Relaxed structures from a DFT study of interstitial Cu at the quadruple Shockley stacking fault (4,4) on (0001) in SiC (P63mc); 4H polytype

They can include metastable forms, forms that only their symmetry keeps from distorting, and reference structures, such as a clean host or a free molecule. Many lattices were held, and may come from another functional. Learned potentials proposed many of the starting structures, and made any amorphous part.

A periodic cell with the fault and a point defect at one site (144 C, 1 Cu and 144 Si atoms, charge +1), relaxed in r2SCAN:
289
Lattice="9.2277 -5.3276 0 0 10.6552 0 0 0 30.1986" pbc="T T T"
Si 4.616 -2.665 0.003
Si 7.692 -2.665 0.003
Si 0.002 -0.001 0.003
Si 3.078 -0.001 0.003
Si 6.154 -0.001 0.003
Si 1.54 2.662 0.003
Si 4.616 2.662 0.003
Si 7.692 2.662 0.003
Si 0.002 5.326 0.003
Si 3.078 5.326 0.003
Si 6.154 5.326 0.003
Si 1.54 7.99 0.003
C 4.616 -2.665 1.895
C 7.692 -2.665 1.895
C 0.002 -0.001 1.895
C 3.078 -0.001 1.895
C 6.154 -0.001 1.895
C 1.54 2.663 1.895
C 4.616 2.663 1.895
C 7.692 2.663 1.895
C 0.002 5.326 1.895
C 3.078 5.327 1.895
C 6.154 5.326 1.895
C 1.54 7.99 1.895
Si 6.154 -3.553 2.514
Si 1.54 -0.889 2.515
Si 4.616 -0.889 2.514
Si 7.692 -0.889 2.515
Si 0.002 1.775 2.515
Si 3.078 1.775 2.515
Si 6.154 1.775 2.514
Si 1.54 4.439 2.515
Si 4.616 4.439 2.515
Si 7.692 4.438 2.515
Si 0.002 7.102 2.515
Si 3.078 7.102 2.515
C 6.153 -3.553 4.403
C 1.54 -0.889 4.403
C 4.616 -0.889 4.403
C 7.692 -0.889 4.403
C 0.001 1.775 4.403
C 3.078 1.775 4.403
C 6.154 1.775 4.403
C 1.54 4.439 4.403
C 4.616 4.439 4.403
C 7.691 4.438 4.403
C 0.002 7.103 4.403
C 3.078 7.103 4.403
Si 3.078 -1.776 5.028
Si 6.154 -1.777 5.028
Si 1.54 0.886 5.027
Si 4.617 0.886 5.027
Si 7.692 0.887 5.028
Si 0.002 3.551 5.027
Si 3.078 3.551 5.027
Si 6.153 3.55 5.028
Si 1.54 6.216 5.027
Si 4.615 6.214 5.028
Si 7.69 6.214 5.027
Si 0.002 8.879 5.028
C 3.079 -1.776 6.924
C 6.155 -1.778 6.924
C 1.54 0.886 6.923
C 4.619 0.885 6.923
C 7.693 0.886 6.924
C 6.153 3.549 6.924
C 0.002 3.551 6.923
C 3.078 3.551 6.923
C 1.54 6.217 6.923
C 4.614 6.214 6.924
C 7.689 6.213 6.923
C 0.002 8.88 6.924
Si 9.227 -3.555 7.534
Si 1.54 -0.889 7.541
Si 4.618 -0.89 7.54
Si 7.692 -0.889 7.541
Si 3.081 1.773 7.534
Si 6.156 1.773 7.54
Si 1.54 4.442 7.534
Si 4.616 4.438 7.541
Si 7.689 4.437 7.54
Si 0.002 7.105 7.54
Si 3.078 7.105 7.54
Si 6.152 7.101 7.54
C 9.225 -3.556 9.427
C 1.541 -0.889 9.437
C 4.621 -0.891 9.433
C 7.693 -0.89 9.437
C 3.083 1.772 9.427
C 6.159 1.772 9.434
C 1.541 4.444 9.427
C 4.616 4.438 9.437
C 7.688 4.436 9.433
C 0.003 7.107 9.434
C 3.078 7.107 9.433
C 6.15 7.099 9.434
Si 7.685 -2.669 10.044
Si 3.086 -0.006 10.044
Si 1.541 2.662 10.016
Si 4.624 2.658 10.044
Si 0.002 5.335 10.044
Si 3.079 5.335 10.044
Si 9.223 5.322 10.044
Si 4.616 -2.665 10.058
Si 6.156 -0.002 10.059
Si 7.692 2.662 10.058
Si 6.153 5.326 10.059
Si 1.541 7.991 10.059
C 7.666 -2.674 11.942
C 3.1 -0.021 11.942
C 9.225 0.026 11.942
C 1.541 2.663 11.87
C 4.644 2.654 11.942
C 9.211 5.307 11.942
C 3.086 5.353 11.942
C 4.617 -2.665 11.954
C 6.155 -0.002 11.956
C 7.693 2.662 11.954
C 6.155 5.326 11.956
C 1.541 7.99 11.956
Si 9.147 -1.729 12.51
Si 1.541 0.788 12.51
Si 3.164 3.599 12.51
Si 6.14 -1.774 12.585
Si 4.622 0.883 12.582
Si 7.683 0.897 12.586
Si 9.226 3.535 12.586
Si 6.17 3.553 12.585
Si 1.541 6.22 12.582
Si 4.627 6.225 12.586
Si 7.688 6.211 12.582
Si 3.084 8.863 12.585
Cu 1.542 2.66 13.834
C 6.15 -1.779 14.476
C 9.168 -1.741 14.506
C 1.542 0.812 14.506
C 4.641 0.872 14.474
C 7.692 0.891 14.476
C 6.161 3.548 14.476
C 3.143 3.587 14.506
C 1.542 6.241 14.474
C 4.619 6.219 14.476
C 7.67 6.2 14.474
C 0 8.873 14.476
C 3.084 8.873 14.476
Si 4.619 -0.901 15.117
Si 7.662 -0.872 15.126
Si 6.166 1.778 15.117
Si 9.223 1.781 15.117
Si 7.692 4.426 15.117
Si 4.649 4.456 15.126
Si 3.089 7.108 15.117
Si 6.145 7.106 15.117
Si 1.542 9.729 15.126
Si 9.15 -3.601 15.185
Si 3.162 1.726 15.185
Si 1.542 4.532 15.185
C 6.157 -3.553 17.007
C 9.226 -3.558 17.037
C 4.617 -0.891 17.007
C 7.686 -0.886 17.011
C 3.086 1.77 17.037
C 6.156 1.775 17.008
C 1.542 4.444 17.037
C 4.626 4.442 17.011
C 7.695 4.437 17.008
C 0.004 7.1 17.007
C 3.081 7.1 17.007
C 1.542 9.756 17.011
Si 6.154 -1.779 17.644
Si 9.222 -1.772 17.65
Si 1.542 0.873 17.65
Si 7.693 0.888 17.644
Si 6.159 3.549 17.644
Si 3.091 3.555 17.65
Si 4.62 6.216 17.644
Si 0.003 8.874 17.644
Si 3.082 8.875 17.644
Si 4.63 0.879 17.656
Si 1.543 6.227 17.656
Si 7.683 6.206 17.656
C 3.081 -1.779 19.523
C 6.156 -1.779 19.523
C 1.543 0.883 19.524
C 4.622 0.883 19.529
C 7.695 0.886 19.523
C 6.157 3.549 19.523
C 0.003 3.55 19.524
C 3.082 3.55 19.524
C 1.543 6.217 19.528
C 4.618 6.214 19.522
C 7.691 6.211 19.528
C 0.004 8.876 19.522
Si 4.618 -2.666 20.156
Si 7.692 -2.667 20.157
Si 3.082 -0.004 20.157
Si 6.159 -0.004 20.158
Si 1.542 2.661 20.154
Si 4.62 2.661 20.157
Si 7.694 2.661 20.156
Si 0.004 5.327 20.157
Si 3.081 5.327 20.157
Si 6.154 5.324 20.158
Si 1.542 7.992 20.158
Si 0.003 10.651 20.157
C 4.618 -2.666 22.035
C 7.693 -2.666 22.035
C 0.004 -0.002 22.035
C 3.08 -0.002 22.035
C 6.157 -0.003 22.036
C 1.542 2.662 22.033
C 4.618 2.662 22.035
C 7.693 2.662 22.035
C 0.004 5.326 22.035
C 3.08 5.326 22.035
C 6.155 5.325 22.036
C 1.542 7.991 22.036
Si 6.155 -3.554 22.665
Si 1.542 -0.889 22.665
Si 4.618 -0.89 22.665
Si 7.694 -0.89 22.665
Si 0.004 1.774 22.664
Si 3.08 1.774 22.664
Si 6.156 1.774 22.665
Si 1.542 4.438 22.664
Si 4.617 4.438 22.666
Si 7.693 4.438 22.665
Si 0.004 7.102 22.665
Si 3.08 7.102 22.665
C 6.155 -3.554 24.545
C 1.541 -0.889 24.545
C 4.617 -0.89 24.545
C 7.693 -0.89 24.545
C 0.003 1.774 24.544
C 3.079 1.774 24.544
C 6.155 1.774 24.545
C 1.541 4.438 24.544
C 4.617 4.438 24.545
C 7.693 4.438 24.545
C 0.003 7.102 24.545
C 3.079 7.102 24.545
Si 7.693 -4.441 25.177
Si 3.079 -1.778 25.177
Si 6.155 -1.778 25.177
Si 1.541 0.886 25.177
Si 4.617 0.886 25.177
Si 7.693 0.886 25.177
Si 0.003 3.55 25.177
Si 3.079 3.55 25.177
Si 6.155 3.55 25.177
Si 1.541 6.214 25.177
Si 4.617 6.214 25.177
Si 0.003 8.878 25.177
C 7.693 -4.441 27.065
C 3.079 -1.777 27.066
C 6.155 -1.777 27.066
C 1.541 0.886 27.066
C 4.617 0.886 27.065
C 7.692 0.886 27.066
C 0.003 3.55 27.065
C 3.079 3.55 27.066
C 6.155 3.55 27.066
C 1.541 6.214 27.065
C 4.617 6.214 27.066
C 0.003 8.878 27.066
Si 6.155 -3.553 27.689
Si 1.541 -0.889 27.689
Si 4.616 -0.889 27.689
Si 7.693 -0.89 27.689
Si 0.003 1.774 27.689
Si 3.079 1.774 27.689
Si 6.154 1.774 27.689
Si 1.541 4.438 27.689
Si 4.617 4.438 27.689
Si 7.692 4.438 27.689
Si 0.003 7.102 27.689
Si 3.079 7.102 27.689
C 6.154 -3.553 29.573
C 1.54 -0.889 29.573
C 4.616 -0.889 29.573
C 7.692 -0.889 29.573
C 0.002 1.774 29.573
C 3.078 1.775 29.573
C 6.154 1.774 29.573
C 1.54 4.438 29.573
C 4.616 4.438 29.573
C 7.692 4.438 29.573
C 0.002 7.102 29.573
C 3.078 7.102 29.573

A periodic cell with the fault and a point defect at one site (144 C, 1 Cu and 144 Si atoms, charge +1), relaxed in r2SCAN:
289
Lattice="9.2277 -5.3276 0 0 10.6552 0 0 0 30.1986" pbc="T T T"
Si 7.659 -2.645 0.03
Si 6.163 0.005 0.021
Si 9.219 0.008 0.021
Si 4.647 2.683 0.03
Si 7.689 2.652 0.021
Si 3.086 5.335 0.021
Si 6.141 5.333 0.021
Si 1.539 7.955 0.03
Si 4.616 7.98 0.021
Si 3.161 -0.048 0.088
Si 1.538 2.761 0.088
Si 9.144 5.279 0.088
C 4.613 -2.664 1.911
C 7.683 -2.659 1.914
C 3.083 -0.003 1.94
C 6.152 0.002 1.911
C 1.539 2.671 1.94
C 4.623 2.669 1.915
C 7.692 2.664 1.911
C 0 5.327 1.911
C 3.078 5.327 1.911
C 6.153 5.329 1.911
C 9.222 5.324 1.94
C 1.539 7.983 1.915
Si 6.15 -3.552 2.547
Si 7.689 -0.885 2.547
Si 6.156 1.776 2.547
Si 4.616 4.443 2.547
Si -0.001 7.102 2.547
Si 3.078 7.102 2.547
Si 9.218 -3.545 2.552
Si 4.627 -0.894 2.559
Si 3.087 1.782 2.552
Si 7.679 4.433 2.559
Si 1.539 4.454 2.559
Si 1.539 9.756 2.552
C 6.152 -3.552 4.425
C 1.539 -0.889 4.427
C 4.618 -0.889 4.431
C 7.691 -0.886 4.425
C -0.001 1.778 4.426
C 3.079 1.778 4.427
C 6.154 1.776 4.425
C 1.539 4.444 4.431
C 4.615 4.441 4.425
C 7.687 4.438 4.431
C 0 7.104 4.425
C 3.078 7.104 4.425
Si 7.689 -4.439 5.064
Si 3.078 -1.777 5.064
Si 6.156 -1.777 5.065
Si 1.539 0.889 5.061
Si 4.617 0.888 5.064
Si 7.691 0.889 5.063
Si 0 3.554 5.064
Si 3.078 3.554 5.064
Si 6.15 3.551 5.065
Si 1.539 6.219 5.065
Si 4.615 6.216 5.064
Si 0 8.878 5.064
C 7.691 -4.439 6.948
C 3.077 -1.775 6.948
C 6.154 -1.776 6.949
C 1.539 0.889 6.946
C 4.615 0.889 6.948
C 7.691 0.889 6.948
C 0.001 3.553 6.948
C 3.077 3.553 6.948
C 6.152 3.552 6.949
C 1.539 6.218 6.949
C 4.615 6.217 6.948
C 0.001 8.881 6.948
Si 6.153 -3.551 7.577
Si 1.539 -0.887 7.576
Si 4.616 -0.887 7.576
Si 7.691 -0.887 7.577
Si 0.001 1.777 7.576
Si 3.077 1.777 7.576
Si 6.153 1.777 7.577
Si 1.539 4.442 7.576
Si 4.615 4.441 7.577
Si 7.69 4.441 7.577
Si 0.001 7.105 7.577
Si 3.077 7.105 7.577
C 6.152 -3.55 9.457
C 1.538 -0.887 9.456
C 4.614 -0.887 9.456
C 7.69 -0.887 9.457
C 0 1.777 9.456
C 3.076 1.777 9.456
C 6.152 1.777 9.457
C 1.538 4.441 9.457
C 4.614 4.441 9.457
C 7.69 4.441 9.457
C 0 7.105 9.457
C 3.076 7.105 9.457
Si 4.614 -2.663 10.085
Si 7.69 -2.663 10.085
Si 0 0.001 10.085
Si 3.076 0.001 10.085
Si 6.152 0.001 10.085
Si 1.538 2.665 10.085
Si 4.614 2.665 10.085
Si 7.69 2.665 10.085
Si 0 5.329 10.085
Si 3.076 5.329 10.085
Si 6.152 5.329 10.085
Si 1.538 7.993 10.085
C 4.614 -2.663 11.968
C 7.69 -2.663 11.968
C 0 0.001 11.968
C 3.076 0.001 11.968
C 6.152 0.001 11.968
C 1.538 2.664 11.968
C 4.614 2.664 11.968
C 7.69 2.664 11.968
C 0 5.328 11.968
C 3.076 5.328 11.968
C 6.152 5.328 11.968
C 1.538 7.992 11.968
Si 7.69 -4.439 12.593
Si 3.076 -1.775 12.593
Si 6.152 -1.775 12.593
Si 1.538 0.888 12.593
Si 4.614 0.889 12.593
Si 7.69 0.888 12.593
Si 0 3.552 12.593
Si 3.076 3.552 12.593
Si 6.152 3.552 12.593
Si 1.538 6.216 12.593
Si 4.614 6.216 12.593
Si 0 8.88 12.593
C 7.69 -4.439 14.478
C 3.076 -1.775 14.478
C 6.152 -1.775 14.478
C 1.538 0.889 14.478
C 4.614 0.889 14.478
C 7.69 0.889 14.478
C 0 3.552 14.478
C 3.076 3.552 14.478
C 6.152 3.552 14.478
C 1.538 6.216 14.478
C 4.614 6.216 14.478
C 0 8.88 14.478
Si 6.152 -3.551 15.106
Si 1.538 -0.887 15.106
Si 4.614 -0.887 15.106
Si 7.69 -0.887 15.106
Si 0 1.776 15.106
Si 3.076 1.776 15.106
Si 6.152 1.776 15.106
Si 1.538 4.44 15.106
Si 4.614 4.44 15.106
Si 7.69 4.44 15.106
Si 0 7.104 15.106
Si 3.076 7.104 15.106
C 6.152 -3.551 16.998
C 1.538 -0.887 16.998
C 4.614 -0.887 16.998
C 7.69 -0.887 16.998
C 0 1.777 16.998
C 3.076 1.777 16.998
C 6.152 1.777 16.998
C 1.538 4.44 16.998
C 4.614 4.44 16.998
C 7.69 4.44 16.998
C 0 7.104 16.998
C 3.076 7.104 16.998
Si 7.69 -4.439 17.618
Si 3.076 -1.775 17.618
Si 6.151 -1.775 17.618
Si 1.538 0.889 17.618
Si 4.614 0.889 17.618
Si 7.69 0.889 17.618
Si 0 3.552 17.618
Si 3.076 3.552 17.618
Si 6.152 3.552 17.618
Si 1.538 6.216 17.618
Si 4.614 6.216 17.618
Si 0 8.88 17.618
C 7.69 -4.439 19.507
C 3.076 -1.776 19.507
C 6.152 -1.776 19.507
C 1.538 0.888 19.507
C 4.614 0.888 19.507
C 7.69 0.888 19.507
C 0 3.552 19.507
C 3.076 3.552 19.507
C 6.152 3.552 19.507
C 1.538 6.215 19.506
C 4.614 6.216 19.507
C 0 8.879 19.507
Si 4.614 -2.664 20.127
Si 7.689 -2.663 20.127
Si 0 0 20.127
Si 3.076 0 20.127
Si 6.152 0 20.127
Si 1.538 2.664 20.127
Si 4.614 2.664 20.127
Si 7.69 2.664 20.127
Si 0 5.328 20.127
Si 3.076 5.328 20.127
Si 6.152 5.328 20.127
Si 1.538 7.991 20.127
C 4.613 -2.664 22.019
C 7.688 -2.662 22.018
C 0 0 22.019
C 3.076 0 22.019
C 6.152 0.001 22.019
C 1.538 2.664 22.019
C 4.616 2.665 22.018
C 7.691 2.664 22.019
C -0.001 5.327 22.019
C 3.077 5.327 22.019
C 6.152 5.329 22.019
C 1.538 7.989 22.018
Si 6.15 -3.551 22.637
Si 9.225 -3.55 22.633
Si 4.615 -0.888 22.635
Si 7.688 -0.887 22.637
Si 3.079 1.778 22.633
Si 6.154 1.777 22.637
Si 1.538 4.441 22.635
Si 4.616 4.441 22.637
Si 7.688 4.439 22.635
Si 0 7.102 22.637
Si 3.076 7.102 22.637
Si 1.538 9.764 22.632
C 6.149 -3.55 24.531
C 9.223 -3.549 24.527
C 4.617 -0.889 24.529
C 7.688 -0.886 24.531
C 3.081 1.779 24.527
C 6.155 1.777 24.531
C 1.538 4.443 24.529
C 4.617 4.442 24.531
C 7.688 4.439 24.529
C 0 7.101 24.531
C 3.077 7.101 24.531
C 1.538 9.762 24.526
Si 3.083 -1.781 25.145
Si 9.227 -1.767 25.145
Si 1.538 0.888 25.119
Si 4.623 0.885 25.145
Si 9.221 3.546 25.145
Si 3.078 3.561 25.145
Si 7.682 6.213 25.145
Si 6.153 -1.776 25.159
Si 7.69 0.888 25.159
Si 6.151 3.551 25.159
Si 1.539 6.217 25.159
Si 4.614 6.216 25.159
C 9.221 -1.749 27.046
C 1.538 0.888 26.983
C 4.641 0.881 27.046
C 9.209 3.533 27.046
C 3.083 3.578 27.047
C 7.664 6.209 27.046
C 3.096 8.86 27.046
C 6.152 -1.775 27.061
C 7.691 0.889 27.059
C 6.152 3.552 27.061
C 1.539 6.216 27.06
C 4.615 6.216 27.059
Si 9.146 -3.504 27.613
Si 3.158 1.824 27.613
Si 1.538 9.673 27.613
Si 4.619 -0.89 27.684
Si 7.68 -0.877 27.688
Si 6.167 1.78 27.688
Si 9.224 1.762 27.688
Si 1.538 4.446 27.684
Si 7.685 4.437 27.684
Si 4.625 4.451 27.688
Si 3.081 7.089 27.688
Si 6.138 7.107 27.688
Cu 1.54 0.888 28.957
C 9.162 -3.513 29.604
C 4.639 -0.902 29.575
C 7.689 -0.882 29.577
C 3.143 1.815 29.605
C 6.158 1.775 29.578
C 9.225 1.772 29.578
C 4.616 4.445 29.578
C 7.666 4.426 29.575
C 1.539 4.468 29.575
C 3.081 7.099 29.578
C 6.147 7.102 29.578
C 1.538 9.691 29.605

A periodic cell with the fault and a point defect at one site (144 C, 1 Cu and 144 Si atoms, charge +1), relaxed in r2SCAN:
289
Lattice="9.2277 -5.3276 0 0 10.6552 0 0 0 30.1986" pbc="T T T"
Si 4.614 -2.664 0.007
Si 7.691 -2.664 0.007
Si 0.001 0 0.007
Si 3.077 0 0.007
Si 6.152 0 0.007
Si 1.539 2.664 0.007
Si 4.615 2.664 0.007
Si 7.69 2.664 0.007
Si 0.001 5.328 0.007
Si 3.077 5.328 0.007
Si 6.152 5.328 0.007
Si 1.539 7.992 0.007
C 4.615 -2.663 1.9
C 7.691 -2.663 1.9
C 0.001 0.001 1.9
C 3.077 0 1.9
C 6.153 0 1.899
C 1.539 2.664 1.9
C 4.615 2.664 1.899
C 7.69 2.664 1.9
C 0.001 5.328 1.9
C 3.077 5.328 1.899
C 6.152 5.328 1.9
C 1.539 7.992 1.9
Si 6.153 -3.551 2.519
Si 1.539 -0.887 2.519
Si 4.615 -0.887 2.519
Si 7.69 -0.887 2.519
Si 0.001 1.776 2.519
Si 3.077 1.776 2.519
Si 6.152 1.776 2.519
Si 1.539 4.44 2.519
Si 4.614 4.44 2.519
Si 7.69 4.44 2.519
Si 0.001 7.104 2.519
Si 3.077 7.104 2.519
C 6.152 -3.551 4.407
C 1.539 -0.888 4.407
C 4.615 -0.888 4.407
C 7.69 -0.887 4.407
C 0.001 1.777 4.407
C 3.077 1.776 4.407
C 6.152 1.776 4.407
C 1.539 4.441 4.407
C 4.614 4.44 4.407
C 7.69 4.44 4.407
C 0.001 7.104 4.407
C 3.077 7.104 4.407
Si 7.69 -4.439 5.031
Si 3.078 -1.776 5.031
Si 6.153 -1.776 5.032
Si 1.539 0.889 5.031
Si 4.614 0.888 5.032
Si 7.69 0.889 5.032
Si 0.001 3.553 5.031
Si 3.076 3.552 5.032
Si 6.152 3.552 5.031
Si 1.539 6.217 5.032
Si 4.615 6.216 5.032
Si 0.001 8.88 5.031
C 7.69 -4.439 6.927
C 3.079 -1.777 6.926
C 6.154 -1.776 6.928
C 1.539 0.888 6.927
C 4.614 0.887 6.928
C 7.69 0.889 6.928
C 0.001 3.555 6.926
C 3.075 3.552 6.928
C 6.15 3.551 6.926
C 1.539 6.217 6.928
C 4.616 6.215 6.928
C 0.001 8.879 6.927
Si 6.153 -3.552 7.545
Si 1.542 -0.889 7.538
Si 4.617 -0.889 7.544
Si 7.691 -0.885 7.544
Si 0.001 1.779 7.538
Si 3.077 1.776 7.545
Si 6.15 1.775 7.544
Si 1.538 4.442 7.544
Si 4.613 4.438 7.544
Si 7.688 4.438 7.538
Si 0.001 7.104 7.544
Si 3.079 7.103 7.544
C 6.153 -3.552 9.44
C 1.543 -0.891 9.431
C 4.619 -0.891 9.437
C 7.691 -0.883 9.437
C 0.001 1.781 9.431
C 3.076 1.775 9.44
C 6.148 1.773 9.437
C 1.538 4.444 9.437
C 4.61 4.436 9.437
C 7.685 4.436 9.431
C 0.001 7.104 9.44
C 3.081 7.101 9.437
Si 7.69 -2.656 10.048
Si 0.001 -0.001 10.02
Si 3.084 -0.005 10.048
Si 1.539 2.672 10.048
Si 7.683 2.659 10.048
Si 6.145 5.323 10.048
Si 1.546 7.986 10.048
Si 4.616 -2.665 10.062
Si 6.153 0 10.061
Si 4.614 2.663 10.062
Si 0.001 5.328 10.062
Si 3.077 5.327 10.061
C 7.684 -2.638 11.945
C 0.001 -0.001 11.874
C 3.103 -0.009 11.946
C 7.67 2.644 11.946
C 1.545 2.69 11.946
C 6.126 5.318 11.946
C 1.559 7.971 11.945
C 4.615 -2.665 11.96
C 6.152 -0.001 11.957
C 4.614 2.663 11.96
C 0.001 5.327 11.96
C 3.076 5.327 11.957
Si 7.606 -4.392 12.514
Si 1.623 0.935 12.514
Si 0.001 8.781 12.514
Si 3.082 -1.78 12.586
Si 6.142 -1.766 12.589
Si 4.629 0.89 12.589
Si 7.686 0.872 12.589
Si 6.147 3.547 12.586
Si 0.001 3.557 12.586
Si 3.087 3.562 12.589
Si 1.543 6.2 12.589
Si 4.6 6.218 12.589
Cu 0 10.653 13.839
C 7.627 -4.404 14.51
C 6.151 -1.772 14.479
C 1.602 0.923 14.509
C 4.62 0.885 14.479
C 7.686 0.882 14.479
C 6.129 3.537 14.478
C 0.001 3.578 14.478
C 3.078 3.556 14.479
C 1.543 6.21 14.479
C 4.609 6.213 14.479
C 0.001 8.804 14.51
C 3.1 8.864 14.478
Si 4.625 -0.885 15.121
Si 7.681 -0.883 15.121
Si 3.108 1.793 15.13
Si 6.151 1.763 15.121
Si 1.548 4.445 15.121
Si 4.604 4.443 15.121
Si 0.001 7.066 15.13
Si 3.078 7.091 15.121
Si 6.121 7.12 15.13
Si 1.621 -0.937 15.189
Si 0.001 1.87 15.189
Si 7.608 4.391 15.189
C 4.614 -0.888 17.011
C 7.69 -0.891 17.011
C 0.001 1.781 17.041
C 3.084 1.779 17.015
C 6.154 1.774 17.012
C 1.54 4.437 17.011
C 4.615 4.439 17.011
C 7.684 4.435 17.041
C 0.001 7.093 17.015
C 3.075 7.101 17.011
C 6.145 7.107 17.015
C 1.545 9.762 17.041
Si 6.152 -1.775 17.648
Si 4.617 0.886 17.648
Si 7.689 0.884 17.648
Si 3.078 3.553 17.648
Si 1.54 6.212 17.648
Si 4.612 6.214 17.647
Si 7.68 -4.435 17.653
Si 1.549 0.892 17.653
Si 6.141 3.543 17.659
Si 0.001 3.564 17.659
Si 0.001 8.865 17.653
Si 3.089 8.871 17.659
C 6.153 -1.776 19.526
C 1.541 0.888 19.528
C 4.615 0.886 19.526
C 7.69 0.886 19.526
C 6.149 3.548 19.532
C 0.001 3.554 19.532
C 3.076 3.551 19.526
C 1.539 6.214 19.526
C 4.614 6.214 19.526
C 7.688 6.215 19.528
C 0.001 8.875 19.528
C 3.08 8.876 19.532
Si 7.69 -2.663 20.161
Si 3.078 -0.002 20.161
Si 6.152 -0.001 20.16
Si 1.539 2.664 20.161
Si 4.612 2.661 20.162
Si 7.689 2.661 20.161
Si 0.001 5.329 20.162
Si 3.076 5.326 20.16
Si 6.15 5.326 20.161
Si 1.54 7.988 20.161
Si 4.617 7.988 20.162
Si 0.001 10.654 20.158
C 7.69 -2.665 22.039
C 0 -0.001 22.037
C 3.076 -0.001 22.039
C 6.152 -0.001 22.039
C 1.538 2.663 22.039
C 4.613 2.662 22.04
C 7.69 2.662 22.039
C 0 5.328 22.04
C 3.076 5.326 22.039
C 6.152 5.326 22.039
C 1.538 7.99 22.039
C 4.615 7.99 22.04
Si 4.615 -0.889 22.669
Si 7.69 -0.889 22.669
Si 0 1.775 22.668
Si 3.076 1.774 22.669
Si 6.152 1.774 22.669
Si 1.538 4.439 22.669
Si 4.614 4.438 22.669
Si 7.69 4.438 22.668
Si 0 7.103 22.669
Si 3.076 7.102 22.669
Si 6.152 7.102 22.669
Si 1.538 9.766 22.668
C 6.152 -3.553 24.549
C 1.538 -0.889 24.549
C 4.614 -0.889 24.549
C 7.69 -0.889 24.549
C 0 1.775 24.549
C 3.076 1.775 24.549
C 6.152 1.775 24.549
C 1.538 4.439 24.549
C 4.614 4.439 24.549
C 7.69 4.439 24.549
C 0 7.103 24.549
C 3.076 7.103 24.549
Si 7.69 -4.44 25.181
Si 3.076 -1.777 25.182
Si 6.152 -1.777 25.182
Si 1.538 0.887 25.182
Si 4.614 0.887 25.182
Si 7.69 0.887 25.182
Si 0 3.551 25.182
Si 3.076 3.551 25.182
Si 6.152 3.551 25.181
Si 1.538 6.215 25.182
Si 4.614 6.215 25.182
Si 0 8.879 25.181
C 7.69 -4.44 27.07
C 3.076 -1.776 27.07
C 6.152 -1.776 27.07
C 1.538 0.888 27.07
C 4.614 0.888 27.07
C 7.69 0.888 27.07
C 0.001 3.551 27.07
C 3.076 3.551 27.07
C 6.152 3.551 27.07
C 1.538 6.215 27.07
C 4.614 6.215 27.07
C 0.001 8.879 27.07
Si 6.152 -3.552 27.693
Si 1.538 -0.888 27.693
Si 4.614 -0.888 27.693
Si 7.69 -0.888 27.693
Si 0 1.775 27.693
Si 3.076 1.775 27.693
Si 6.152 1.775 27.693
Si 1.538 4.439 27.693
Si 4.614 4.439 27.693
Si 7.69 4.439 27.693
Si 0.001 7.103 27.693
Si 3.076 7.103 27.693
C 6.153 -3.552 29.577
C 1.539 -0.888 29.577
C 4.615 -0.888 29.577
C 7.69 -0.888 29.577
C 0.001 1.776 29.577
C 3.077 1.776 29.577
C 6.152 1.776 29.577
C 1.539 4.44 29.577
C 4.614 4.44 29.577
C 7.69 4.44 29.577
C 0.001 7.104 29.577
C 3.077 7.104 29.577
